Relaxed structures from a DFT study of these cases:
- an O vacancy with added H near the interface of amorphous Al2O3 on amorphous InGaZn4O7
- an O vacancy near the interface of amorphous Al2O3 on amorphous InGaZn4O7

They can include metastable forms and reference structures, such as a clean host or a free molecule. Learned potentials proposed many of the starting structures, and made any amorphous part.

A periodic cell (Al52Ga11HIn11O154Zn44, charge +2, net moment 1 μB), relaxed in r2SCAN:
273
Lattice="11 0 0 0 11 0 0 0 25.5228" pbc="T T T"
O 2.159 0.299 0.02
Al 3.604 1.326 0.042
Zn 3.557 4.387 0.034
O 5.556 3.956 0.146
Zn 0.545 1.333 0.187
Al 10.629 4.585 0.322
Zn 2.282 6.923 0.309
O 8.521 7.617 0.307
Zn 10.523 7.891 0.366
Zn 5.091 8.625 0.39
Ga 6.646 0.468 0.504
In 7.313 5.662 0.481
O 6.991 9.685 0.61
O 3.213 8.81 0.763
Zn 8.597 2.333 1.375
O 2.958 5.584 1.439
O 6.023 7.12 1.473
O 3.941 1.862 1.697
O 10.412 1.632 1.833
O 7.712 4.063 1.991
O 6.865 1.399 2.1
O 10.738 4.545 2.139
O 0.862 7.63 2.058
In 7.74 8.404 2.157
In 5.627 3.163 2.304
Zn 4.42 6.483 2.412
Zn 1.313 5.74 2.573
Zn 2.39 8.916 2.576
Zn 10.745 10.992 2.813
O 9.497 9.504 2.893
Ga 3.041 0.932 3.054
O 1.664 10.655 3.067
Zn 0.357 2.825 3.156
O 4.776 4.813 3.334
O 8.786 6.854 3.43
Zn 10.564 7.937 3.476
In 8.943 4.687 3.585
O 3.742 7.882 3.616
O 6.944 9.541 3.679
O 4.41 10.9 3.727
Zn 6.314 0.549 3.77
O 2.147 2.424 3.784
O 5.322 2.401 4.432
Zn 5.175 8.991 4.402
O 1.87 5.475 4.453
Ga 8.663 10.092 4.585
O 10.26 3.428 4.715
In 3.359 3.83 4.731
O 10.313 0.187 4.813
Zn 5.699 5.674 4.833
O 0.822 8.305 4.913
O 7.446 4.771 5.032
Zn 2.559 7.297 5.098
O 7.664 0.513 5.288
Ga 8.164 7.032 5.261
Zn 1.036 10.315 5.299
O 6.358 7.331 5.464
Zn 4.412 0.682 5.589
O 8.894 8.704 5.806
Zn 9.491 1.593 5.933
In 0.373 4.886 5.857
O 9.682 6.17 5.961
O 2.562 0.329 6.088
O 4.668 4.597 6.136
In 6.488 3.199 6.154
O 5.091 9.816 6.176
O 1.875 3.628 6.661
In 10.73 7.998 6.749
O 3.379 7.771 6.775
Zn 6.686 10.836 6.876
Zn 1.615 1.683 6.978
O 5.482 1.491 7.082
O 8.243 2.434 7.176
Zn 5.476 8.167 7.168
O 0.902 9.614 7.341
Zn 3.052 9.69 7.272
H 9.064 5.238 7.357
O 0.836 6.265 7.502
O 10.802 1.558 7.554
Zn 4.75 5.107 7.992
O 6.354 4.074 8.277
O 9.073 4.979 8.31
Zn 2.574 6.901 8.262
O 6.83 9.64 8.384
Zn 9.789 2.969 8.471
Ga 2.037 3.876 8.528
O 5.643 6.79 8.499
Zn 4.275 1.218 8.576
Zn 0.193 10.912 8.589
Zn 7.016 2.322 8.762
O 2.611 2.156 8.883
O 3.955 10.327 8.893
Zn 7.278 5.615 8.987
In 8.525 8.636 9.024
Zn 10.653 5.846 9.051
O 3.192 5.139 9.151
O 0.424 4.011 9.427
O 9.629 10.299 9.647
O 5.742 1.423 9.935
O 2.514 7.739 9.939
O 8.666 2.266 10.047
Zn 5.812 10.285 10.047
O 1.271 10.994 10.217
O 7.671 7.105 10.254
Zn 5.59 7.371 10.341
O 10.578 7.143 10.41
In 2.955 9.668 10.659
Ga 8.69 0.504 10.761
In 2.179 1.734 10.981
Zn 3.543 5.14 11.22
Ga 1.24 7.316 11.168
O 4.898 8.92 11.24
O 7.298 10.505 11.302
Ga 5.403 2.46 11.403
Ga 8.373 3.503 11.427
O 6.607 3.912 11.354
Zn 0.449 4.407 11.415
Zn 10.877 10.044 11.382
O 3.733 3.217 11.52
O 9.556 4.866 11.652
Zn 8.998 7.049 11.711
O 3.549 0.367 11.803
O 5.02 6.208 11.881
O 9.92 0.553 12.098
O 1.766 5.752 12.065
O 1.288 8.905 12.071
O 0.798 2.696 12.208
O 9.441 8.755 12.599
Zn 6.459 5.331 12.797
O 8.438 2.515 12.999
Zn 4.78 7.893 12.964
Zn 7.775 9.685 12.989
O 5.641 1.626 13.137
Ga 10.254 2.012 13.197
Al 4.143 0.52 13.427
O 8.058 6.276 13.507
Zn 9.721 5.327 13.696
Zn 0.035 8.635 13.674
O 3.046 7.524 13.843
Al 2.031 6.066 14.021
Zn 4.325 3.259 14.072
O 0.218 6.686 14.141
O 6.418 8.364 14.055
Ga 7.056 2.37 14.206
Zn 1.64 2.658 14.167
O 2.746 4.415 14.218
O 3.238 1.632 14.34
O 10.477 3.732 14.339
O 6.21 4.081 14.324
O 4.259 9.955 14.31
O 0.246 1.247 14.468
O 7.226 10.701 14.589
Al 7.622 7.325 14.922
Al 2.882 8.899 14.931
O 1.262 9.617 14.855
Al 5.825 9.771 15.232
Al 0.38 10.977 15.592
O 7.789 1.888 15.82
O 9.123 7.797 15.786
O 1.777 6.008 15.919
Al 8.135 0.179 16.006
O 4.334 5.704 15.983
Al 0.135 6.736 15.991
O 9.712 10.405 15.954
O 4.612 3.254 16.145
Al 10.739 3.766 16.073
Al 2.945 4.453 16.125
Al 5.893 4.793 16.051
O 1.477 3.254 16.229
O 6.826 6.388 16.158
O 5.333 0.155 16.535
O 10.093 5.409 16.532
O 3.204 8.389 16.579
O 6.425 8.907 16.668
O 7.377 4.168 16.988
Al 9.735 8.948 16.972
O 0.879 0.526 17.104
Al 4.835 1.782 17.092
O 0.338 8.184 17.056
O 9.839 2.874 17.232
Al 3.529 6.503 17.398
Al 1.605 1.999 17.516
Al 8.568 5.352 17.523
Al 7.943 2.547 17.552
O 7.73 0.004 17.742
Al 6.434 7.452 17.758
Al 1.927 8.639 17.812
O 3.276 1.528 17.911
O 3.044 4.741 17.898
Al 6.075 10.239 17.962
O 6.154 2.325 18.21
O 5.048 6.526 18.4
O 7.799 6.6 18.525
O 2.429 7.191 18.619
O 9.466 9.415 18.666
O 2.216 10.018 18.831
O 1.087 2.941 18.912
O 5.951 8.804 19.04
O 8.782 1.897 19.098
Al 10.197 3.062 19.092
O 9.178 4.571 19.082
Al 8.929 0.131 19.245
Al 3.311 0.341 19.23
O 5.069 0.113 19.312
Al 2.49 4.185 19.449
Al 5.719 3.092 19.718
O 6.447 4.686 20.049
O 3.912 3.101 20.067
O 1.122 5.28 20.064
Al 8.176 5.613 20.129
Al 5.186 5.928 20.058
O 0.71 8.393 20.145
Al 9.984 8.499 20.069
O 10.661 0.226 20.265
Al 2.003 6.953 20.319
Al 1.178 10.126 20.405
O 9.303 6.994 20.465
Al 5.01 8.65 20.539
O 3.561 5.579 20.617
O 7.742 10.791 20.568
Al 6.084 0.332 20.837
O 2.433 0.423 20.78
O 10.519 3.001 20.942
O 3.284 8.342 20.966
O 5.858 2.048 21.141
O 5.842 7.169 21.163
Al 0.565 4.33 21.41
Al 10.73 1.399 21.672
O 9.504 9.168 21.669
O 5.291 9.971 21.659
Al 4.181 2.603 21.808
O 2.18 3.73 22.042
O 8.374 5.508 22.002
O 1.81 6.627 22.129
Al 9.014 7.258 22.194
Al 8.372 10.45 22.247
O 0.947 10.044 22.354
O 9.232 1.079 22.547
Al 3.267 5.33 22.482
Al 2.334 0.3 22.574
Al 2.944 8.069 22.731
O 3.936 1.134 22.783
O 4.664 4.051 22.767
O 6.822 0.296 23.019
O 1.049 1.595 22.957
O 10.791 4.778 22.962
Al 5.937 7.224 23.035
O 4.18 6.83 23.137
O 7.631 7.868 23.054
Al 8.958 4.528 23.297
O 10.413 7.467 23.296
O 7.535 3.337 23.366
Al 10.595 9.293 23.356
Al 5.058 10.556 23.383
Al 7.89 1.626 23.548
O 3.246 9.835 23.495
Al 0.805 6.334 23.644
Al 1.634 3.254 23.776
Al 5.998 4.156 23.897
O 8.932 9.888 23.932
O 2.276 5.084 24.083
O 6.456 5.83 24.085
O 5.752 8.839 24.106
O 1.915 7.855 24.218
Al 7.686 8.818 24.594
O 3.019 2.729 24.769
Al 2.108 9.556 25.004
O 5.041 0.391 25.099
O 0.388 3.169 25.126
O 9.026 4.718 25.085
O 0.28 9.533 25.074
O 8.013 1.452 25.277
O 0.332 6.131 25.423

A periodic cell (Al52Ga11HIn11O154Zn44, charge +1), relaxed in r2SCAN:
273
Lattice="11 0 0 0 11 0 0 0 25.5228" pbc="T T T"
O 2.159 0.304 0.015
Zn 3.546 4.381 0.035
Al 3.601 1.337 0.052
Zn 0.534 1.313 0.208
O 5.493 3.877 0.163
O 8.538 7.74 0.199
Al 10.667 4.565 0.34
Zn 2.25 6.947 0.358
Zn 10.503 7.881 0.417
Zn 5.085 8.634 0.4
Ga 6.632 0.491 0.513
In 7.533 5.803 0.628
O 6.991 9.719 0.622
O 3.199 8.822 0.79
Zn 8.603 2.316 1.409
O 2.973 5.585 1.442
O 6.017 7.179 1.461
O 3.931 1.857 1.712
O 10.4 1.544 1.846
O 7.727 4.004 2.031
O 6.853 1.379 2.12
O 10.827 4.455 2.136
O 0.853 7.6 2.087
In 7.736 8.428 2.167
In 5.659 3.185 2.267
Zn 4.444 6.498 2.379
Zn 1.329 5.697 2.568
O 8.795 6.626 2.603
Zn 2.339 8.887 2.613
Zn 10.711 10.896 2.832
Ga 3.029 0.934 3.055
O 9.506 9.372 3.067
O 1.654 10.658 3.069
Zn 0.327 2.767 3.17
O 4.846 4.851 3.322
Zn 10.444 7.642 3.504
In 8.951 4.803 3.592
O 3.771 7.886 3.621
O 6.943 9.553 3.719
Zn 6.288 0.584 3.801
O 2.14 2.413 3.819
O 4.39 10.912 3.775
O 5.33 2.438 4.415
O 1.899 5.461 4.448
Zn 5.188 8.993 4.416
Ga 8.629 10.098 4.633
O 10.206 3.393 4.714
In 3.4 3.842 4.676
O 10.283 0.207 4.821
Zn 5.732 5.753 4.803
O 0.862 8.362 4.836
Zn 2.571 7.284 5.062
O 7.505 4.787 5.155
O 9.858 6.346 5.198
O 7.617 0.51 5.331
Zn 1.025 10.332 5.259
Zn 4.343 0.621 5.62
O 6.508 7.287 5.591
In 0.346 4.85 5.785
Zn 9.47 1.639 5.92
O 2.507 0.293 6.143
O 4.646 4.668 6.089
O 8.938 8.945 6.146
In 6.426 3.182 6.164
Ga 8.071 6.348 6.235
O 5.049 9.754 6.219
In 10.796 7.957 6.612
O 1.838 3.634 6.675
O 3.28 7.707 6.796
H 8.28 9.068 6.858
Zn 6.615 10.852 6.917
Zn 1.579 1.694 6.979
O 5.41 1.456 7.061
O 8.222 2.46 7.165
Zn 5.489 8.101 7.169
Zn 3.01 9.627 7.302
O 0.87 9.546 7.381
O 0.541 6.189 7.505
O 10.775 1.541 7.585
Zn 4.703 5.121 7.972
O 6.276 4.049 8.185
Zn 2.397 6.837 8.232
O 6.95 9.55 8.316
Zn 9.738 2.898 8.531
Ga 2.008 3.862 8.535
O 5.598 6.767 8.536
Zn 4.264 1.225 8.596
Zn 7.392 5.705 8.638
Zn 0.172 10.875 8.585
Zn 7.028 2.39 8.797
O 2.613 2.155 8.893
O 3.947 10.315 8.906
O 3.138 5.162 9.135
Zn 10.354 5.695 9.079
O 8.827 4.537 9.315
O 0.447 4.008 9.473
In 8.332 8.762 9.688
O 9.668 10.311 9.727
O 5.758 1.388 9.949
O 2.36 7.77 9.86
Zn 5.709 10.252 10.006
O 8.602 2.122 10.086
O 1.264 0.023 10.232
O 10.411 7.228 10.245
O 7.56 7.026 10.418
Zn 5.532 7.242 10.385
In 2.909 9.632 10.666
Ga 8.649 0.486 10.857
In 2.207 1.746 10.992
Ga 8.437 3.754 11.096
Ga 1.067 7.33 11.06
Zn 3.47 5.147 11.212
O 4.841 8.862 11.219
O 7.36 10.204 11.161
O 6.616 3.945 11.331
Ga 5.447 2.5 11.386
Zn 0.472 4.398 11.443
Zn 10.923 10.166 11.45
O 3.748 3.223 11.513
O 3.547 0.332 11.793
O 9.654 4.96 11.845
Zn 8.989 6.895 11.793
O 4.939 6.166 11.95
O 1.706 5.823 12.033
O 1.212 8.874 12.046
O 0.753 2.655 12.187
O 9.769 0.451 12.287
O 9.385 8.643 12.611
Zn 6.455 5.316 12.777
O 8.453 2.676 12.864
Zn 4.741 7.873 12.976
Zn 7.765 9.593 13.035
O 5.694 1.604 13.087
Ga 10.188 2.055 13.199
Al 4.171 0.537 13.4
O 8 6.228 13.61
Zn 10.996 8.603 13.669
Zn 9.667 5.293 13.826
O 3.012 7.546 13.861
Zn 4.313 3.299 14.048
Al 2.002 6.09 14.023
Ga 7.12 2.441 14.105
O 6.358 8.336 14.086
Zn 1.611 2.66 14.168
O 2.709 4.435 14.208
O 0.204 6.685 14.203
O 3.249 1.674 14.268
O 6.172 4.079 14.323
O 4.238 9.983 14.315
O 0.23 1.254 14.436
O 10.498 3.717 14.396
O 7.207 10.653 14.577
O 1.23 9.624 14.824
Al 2.856 8.928 14.933
Al 7.569 7.316 14.973
Al 5.791 9.766 15.251
Al 0.362 10.99 15.564
O 7.803 1.897 15.747
O 9.061 7.812 15.826
O 9.702 10.413 15.939
Al 8.123 0.188 15.965
O 4.327 5.701 15.997
O 1.794 6.01 15.96
Al 0.161 6.728 16.038
O 4.581 3.256 16.147
Al 10.755 3.767 16.118
Al 2.946 4.447 16.137
Al 5.881 4.782 16.058
O 1.49 3.246 16.248
O 6.796 6.381 16.219
O 5.328 0.161 16.54
O 10.095 5.413 16.57
O 3.183 8.423 16.579
O 6.395 8.908 16.689
O 7.389 4.156 16.971
Al 9.72 8.964 16.971
O 0.892 0.522 17.073
Al 4.826 1.787 17.091
O 0.326 8.199 17.063
O 9.841 2.858 17.245
Al 3.511 6.495 17.411
Al 1.606 1.988 17.531
Al 7.947 2.527 17.525
Al 8.547 5.36 17.541
O 7.732 0.035 17.714
Al 6.417 7.459 17.791
Al 1.92 8.657 17.824
O 3.277 1.527 17.927
O 3.047 4.734 17.92
Al 6.079 10.252 17.975
O 6.152 2.333 18.193
O 5.024 6.545 18.43
O 7.782 6.601 18.556
O 2.416 7.201 18.622
O 9.459 9.429 18.668
O 2.214 10.034 18.841
O 1.082 2.937 18.92
O 8.767 1.907 19.104
Al 10.186 3.069 19.107
O 9.169 4.577 19.093
O 5.965 8.819 19.066
Al 8.931 0.144 19.244
O 5.082 0.132 19.323
Al 3.321 0.344 19.25
Al 2.497 4.184 19.478
Al 5.731 3.09 19.714
O 6.447 4.685 20.049
O 3.929 3.099 20.092
O 1.123 5.29 20.068
Al 5.183 5.924 20.079
O 0.713 8.405 20.145
Al 9.985 8.504 20.068
Al 8.174 5.62 20.151
O 10.662 0.246 20.263
Al 2.008 6.96 20.331
Al 1.174 10.138 20.421
O 9.318 6.993 20.473
O 3.559 5.574 20.633
Al 5.027 8.64 20.566
O 7.743 10.798 20.56
O 2.437 0.422 20.791
Al 6.092 0.338 20.863
O 10.518 3.023 20.946
O 3.295 8.335 20.979
O 5.891 2.062 21.145
O 5.846 7.155 21.187
Al 0.56 4.355 21.422
Al 10.729 1.421 21.673
O 9.509 9.182 21.657
O 5.289 9.976 21.666
Al 4.237 2.623 21.839
O 2.176 3.749 22.045
O 8.358 5.536 22.026
O 1.818 6.634 22.142
Al 9.013 7.286 22.199
Al 8.387 10.475 22.236
O 0.943 10.055 22.363
O 9.221 1.117 22.531
Al 3.272 5.329 22.505
Al 2.339 0.31 22.583
O 3.951 1.14 22.775
O 4.697 4.075 22.807
Al 2.957 8.066 22.75
O 1.053 1.603 22.941
O 6.822 0.314 23.006
O 10.779 4.799 22.968
O 7.62 7.923 23.024
Al 5.958 7.215 23.084
O 4.196 6.826 23.161
Al 8.947 4.561 23.332
O 10.419 7.482 23.291
O 7.537 3.367 23.401
Al 10.601 9.303 23.377
Al 5.056 10.562 23.392
O 3.246 9.841 23.5
Al 7.887 1.649 23.557
Al 0.807 6.345 23.66
Al 1.627 3.248 23.773
O 8.945 9.936 23.91
Al 6.018 4.2 23.992
O 2.267 5.08 24.091
O 5.749 8.863 24.116
O 6.506 5.867 24.208
O 1.924 7.857 24.232
Al 7.684 8.879 24.573
O 3.002 2.721 24.762
Al 2.108 9.558 25.02
O 5.034 0.404 25.097
O 0.377 3.141 25.112
O 9.061 4.726 25.117
O 0.282 9.529 25.095
O 8.006 1.464 25.285
O 0.336 6.13 25.434

A periodic cell (Al52Ga11HIn11O154Zn44, charge +3), relaxed in r2SCAN:
273
Lattice="11 0 0 0 11 0 0 0 25.5228" pbc="T T T"
O 2.206 0.304 0.031
Al 3.646 1.337 0.037
Zn 3.62 4.387 0.021
O 5.617 3.964 0.148
Zn 0.573 1.311 0.159
Al 10.666 4.584 0.326
Zn 2.334 6.898 0.277
O 8.556 7.645 0.29
Zn 10.554 7.891 0.384
Zn 5.091 8.621 0.364
Ga 6.683 0.488 0.501
In 7.375 5.711 0.493
O 7.027 9.71 0.603
O 3.218 8.799 0.769
Zn 8.662 2.33 1.371
O 3.038 5.582 1.431
O 6.037 7.16 1.415
O 4.022 1.886 1.69
O 10.46 1.581 1.828
O 7.798 4.061 2.02
O 6.938 1.393 2.11
O 10.806 4.525 2.148
O 0.875 7.584 2.069
In 7.747 8.462 2.149
In 5.741 3.178 2.263
Zn 4.495 6.492 2.39
Zn 1.396 5.708 2.546
Zn 2.383 8.873 2.587
Zn 10.76 10.909 2.765
Ga 3.123 0.94 3.022
O 9.582 9.389 2.964
O 1.731 10.683 3.024
Zn 0.399 2.762 3.142
O 4.92 4.832 3.335
O 8.485 6.839 3.293
Zn 10.585 7.748 3.518
In 9.044 4.756 3.579
O 3.856 7.92 3.58
O 7.036 9.627 3.73
Zn 6.436 0.602 3.831
O 2.221 2.419 3.792
O 4.493 10.98 3.785
O 2.049 5.456 4.409
Zn 5.258 9.029 4.415
O 5.546 2.446 4.455
O 10.28 3.343 4.705
In 3.486 3.825 4.661
Ga 8.76 10.036 4.651
O 10.386 0.151 4.799
O 1.067 8.435 4.771
Zn 5.761 5.723 4.853
Zn 2.707 7.289 5.039
O 10.151 6.307 5.065
Zn 1.202 10.394 5.102
O 7.641 4.974 5.209
Ga 8.184 6.971 5.207
O 7.799 0.478 5.436
O 6.373 7.393 5.484
Zn 4.482 0.685 5.641
In 0.485 4.833 5.718
Zn 9.535 1.614 5.89
O 8.982 8.584 5.864
O 2.616 0.315 6.115
O 4.729 4.593 6.133
In 6.568 3.277 6.18
O 5.115 9.836 6.212
In 10.919 7.99 6.487
O 1.883 3.589 6.651
O 3.403 7.741 6.771
Zn 6.73 10.786 6.928
Zn 1.622 1.652 6.956
O 5.567 1.526 7.149
H 8.7 5.22 7.126
O 8.373 2.628 7.221
Zn 5.491 8.153 7.178
Zn 3.054 9.654 7.273
O 0.761 6.247 7.386
O 0.975 9.468 7.43
O 10.823 1.41 7.524
O 8.815 5.938 7.772
Zn 4.688 5.056 8.011
Zn 2.512 6.892 8.213
O 6.384 4.132 8.297
O 6.763 9.562 8.423
Zn 9.872 2.743 8.525
Ga 1.931 3.866 8.501
O 5.486 6.785 8.539
Zn 4.244 1.263 8.568
Zn 0.214 10.782 8.565
Zn 6.981 2.355 8.754
Zn 10.459 5.873 8.842
O 2.549 2.17 8.903
Zn 7.194 5.789 8.878
O 3.881 10.377 8.916
O 3.087 5.119 9.131
O 0.215 4.049 9.273
O 9.601 10.353 9.634
In 8.223 8.84 9.683
O 2.445 7.718 9.901
O 5.736 1.417 9.966
Zn 5.643 10.313 10.031
O 8.622 2.274 10.071
O 1.213 0 10.244
O 10.428 7.143 10.255
O 7.523 7.046 10.382
Zn 5.374 7.306 10.368
In 2.869 9.638 10.668
Ga 8.651 0.542 10.782
In 2.158 1.719 11
Ga 1.091 7.297 11.044
Zn 3.426 5.12 11.236
O 7.344 10.299 11.157
Zn 0.344 4.398 11.334
O 4.82 8.916 11.251
Ga 5.348 2.465 11.423
Ga 8.285 3.536 11.437
O 6.526 3.923 11.371
Zn 10.854 10.109 11.421
O 3.672 3.204 11.501
O 9.484 4.883 11.647
O 3.513 0.336 11.802
Zn 8.963 6.905 11.752
O 4.895 6.182 11.928
O 1.632 5.749 11.985
O 1.185 8.851 12.01
O 0.679 2.686 12.108
O 9.777 0.496 12.193
O 9.367 8.688 12.515
Zn 6.371 5.343 12.817
O 8.39 2.538 12.992
Zn 4.719 7.891 12.994
Zn 7.751 9.642 13.016
O 5.63 1.581 13.117
Ga 10.202 2.019 13.203
Al 4.114 0.505 13.425
O 7.999 6.235 13.546
Zn 10.968 8.601 13.632
Zn 9.648 5.286 13.771
O 2.965 7.517 13.818
Al 1.944 6.062 13.988
Zn 4.288 3.271 14.113
O 0.135 6.672 14.107
O 6.378 8.353 14.052
Ga 7.011 2.366 14.21
Zn 1.602 2.668 14.153
O 2.692 4.42 14.169
O 3.21 1.649 14.296
O 10.459 3.697 14.34
O 6.16 4.069 14.325
O 4.217 9.942 14.316
O 0.267 1.212 14.388
O 7.194 10.691 14.566
O 1.205 9.586 14.805
Al 7.578 7.319 14.946
Al 2.827 8.878 14.928
Al 5.789 9.769 15.244
Al 0.357 10.966 15.549
O 7.773 1.881 15.802
O 9.111 7.795 15.769
O 1.688 5.98 15.867
O 9.687 10.402 15.92
Al 8.107 0.171 15.992
O 4.287 5.704 15.966
Al 0.066 6.747 15.969
Al 10.727 3.765 16.083
Al 2.877 4.488 16.11
Al 5.854 4.786 16.069
O 1.461 3.241 16.212
O 4.593 3.252 16.155
O 6.774 6.386 16.167
O 5.329 0.152 16.531
O 10.044 5.398 16.5
O 3.168 8.374 16.569
O 6.446 8.91 16.659
O 0.879 0.516 17.05
O 7.361 4.159 16.98
O 0.316 8.179 17.047
Al 9.719 8.957 16.964
Al 4.828 1.781 17.106
O 9.825 2.865 17.228
Al 3.544 6.503 17.42
Al 1.601 1.98 17.502
Al 8.554 5.329 17.537
Al 7.935 2.533 17.552
O 7.729 0.018 17.734
Al 6.435 7.452 17.765
Al 1.904 8.632 17.825
O 3.269 1.52 17.911
O 3.009 4.755 17.881
Al 6.08 10.245 17.97
O 6.151 2.325 18.211
O 5.061 6.5 18.399
O 7.805 6.599 18.517
O 2.437 7.192 18.623
O 9.465 9.425 18.657
O 2.212 10.026 18.821
O 1.083 2.934 18.889
O 5.935 8.797 19.026
O 8.779 1.901 19.105
Al 10.198 3.058 19.1
O 9.184 4.569 19.084
Al 3.318 0.335 19.234
O 5.079 0.117 19.311
Al 8.938 0.137 19.25
Al 2.489 4.177 19.435
Al 5.728 3.099 19.723
O 3.919 3.115 20.059
O 6.465 4.689 20.055
O 1.139 5.27 20.07
Al 8.192 5.617 20.139
Al 5.203 5.93 20.072
O 0.721 8.394 20.126
Al 9.993 8.507 20.059
O 10.674 0.23 20.257
Al 2.02 6.948 20.326
Al 1.188 10.125 20.409
O 9.308 7.005 20.455
Al 5.017 8.657 20.545
O 3.576 5.591 20.622
O 7.747 10.787 20.562
Al 6.096 0.344 20.85
O 2.444 0.424 20.782
O 10.545 3 20.943
O 3.29 8.351 20.965
O 5.86 2.059 21.142
O 5.858 7.179 21.162
Al 0.593 4.323 21.421
Al 10.752 1.397 21.674
O 9.526 9.174 21.661
O 5.298 9.979 21.658
Al 4.18 2.624 21.815
O 8.406 5.519 22.007
O 2.215 3.724 22.053
O 1.828 6.629 22.132
Al 9.034 7.274 22.189
Al 8.39 10.452 22.242
O 0.964 10.046 22.352
O 9.249 1.082 22.533
Al 3.294 5.343 22.489
Al 2.354 0.302 22.577
Al 2.958 8.082 22.733
O 3.95 1.145 22.785
O 4.695 4.067 22.774
O 6.841 0.309 23.005
O 1.067 1.594 22.967
O 10.821 4.776 22.971
Al 5.961 7.24 23.038
O 7.649 7.894 23.04
O 4.201 6.849 23.142
Al 8.988 4.539 23.305
O 10.431 7.474 23.296
O 7.571 3.35 23.358
Al 10.617 9.3 23.363
Al 5.08 10.566 23.385
Al 7.914 1.636 23.539
O 3.265 9.841 23.5
Al 0.821 6.342 23.644
Al 1.66 3.259 23.788
Al 6.044 4.176 23.894
O 8.959 9.904 23.926
O 2.307 5.094 24.09
O 6.493 5.851 24.091
O 5.777 8.859 24.103
O 1.925 7.866 24.214
Al 7.716 8.832 24.59
O 3.05 2.739 24.774
Al 2.131 9.56 25.014
O 5.079 0.404 25.096
O 0.416 3.162 25.136
O 9.059 4.726 25.096
O 0.303 9.55 25.087
O 8.044 1.474 25.269
O 0.365 6.13 25.425
